Relaxed crystal structures

TiMnP (P-62m), relaxed in r2SCAN:
{"group": "P-62m", "cell": {"a": 6.261, "c": 3.423}, "sites": [["Ti", "3f", 0.4111, 0, 0], ["Mn", "3g", 0.75, 0, 0.5], ["P", "1a", 0, 0, 0], ["P", "2d", "1/3", "2/3", 0.5]]}

TiMnP (P-62m), no spin, relaxed in r2SCAN:
{"group": "P-62m", "cell": {"a": 6.168, "c": 3.353}, "sites": [["Ti", "3f", 0.4104, 0, 0], ["Mn", "3g", 0.7535, 0, 0.5], ["P", "1a", 0, 0, 0], ["P", "2d", "1/3", "2/3", 0.5]]}

TiCrP (P-62m), relaxed in r2SCAN:
{"group": "P-62m", "cell": {"a": 6.378, "c": 3.235}, "sites": [["Ti", "3f", 0.4048, 0, 0], ["Cr", "3g", 0.7466, 0, 0.5], ["P", "1a", 0, 0, 0], ["P", "2d", "1/3", "2/3", 0.5]]}

Ta3Cr3BP2 (P-62m), relaxed in r2SCAN:
{"group": "P-62m", "cell": {"a": 6.324, "c": 3.255}, "sites": [["Ta", "3f", 0.3911, 0, 0], ["Cr", "3g", 0.7595, 0, 0.5], ["B", "1a", 0, 0, 0], ["P", "2d", "1/3", "2/3", 0.5]]}

V3Cr3BP2 (P-62m), relaxed in r2SCAN:
{"group": "P-62m", "cell": {"a": 6.127, "c": 3.067}, "sites": [["V", "3f", 0.39, 0, 0], ["Cr", "3g", 0.7567, 0, 0.5], ["B", "1a", 0, 0, 0], ["P", "2d", "1/3", "2/3", 0.5]]}

V3Cr3BP2 (P-62m), no spin, relaxed in r2SCAN:
{"group": "P-62m", "cell": {"a": 6.126, "c": 3.067}, "sites": [["V", "3f", 0.39, 0, 0], ["Cr", "3g", 0.7567, 0, 0.5], ["B", "1a", 0, 0, 0], ["P", "2d", "1/3", "2/3", 0.5]]}

Ta3Cr3SiP2 (P-62m), relaxed in r2SCAN:
{"group": "P-62m", "cell": {"a": 6.467, "c": 3.315}, "sites": [["Ta", "3f", 0.407, 0, 0], ["Cr", "3g", 0.7435, 0, 0.5], ["Si", "1a", 0, 0, 0], ["P", "2d", "1/3", "2/3", 0.5]]}

Nb3Cr3BP2 (P-62m), relaxed in r2SCAN:
{"group": "P-62m", "cell": {"a": 6.335, "c": 3.274}, "sites": [["Nb", "3f", 0.3918, 0, 0], ["Cr", "3g", 0.7617, 0, 0.5], ["B", "1a", 0, 0, 0], ["P", "2d", "1/3", "2/3", 0.5]]}

TaCrP (P-62m), relaxed in r2SCAN:
{"group": "P-62m", "cell": {"a": 6.333, "c": 3.469}, "sites": [["Ta", "3f", 0.4109, 0, 0], ["Cr", "3g", 0.7538, 0, 0.5], ["P", "1a", 0, 0, 0], ["P", "2d", "1/3", "2/3", 0.5]]}

Ta3Cr3BeP2 (P-62m), relaxed in r2SCAN:
{"group": "P-62m", "cell": {"a": 6.354, "c": 3.329}, "sites": [["Ta", "3f", 0.4003, 0, 0], ["Cr", "3g", 0.7548, 0, 0.5], ["Be", "1a", 0, 0, 0], ["P", "2d", "1/3", "2/3", 0.5]]}
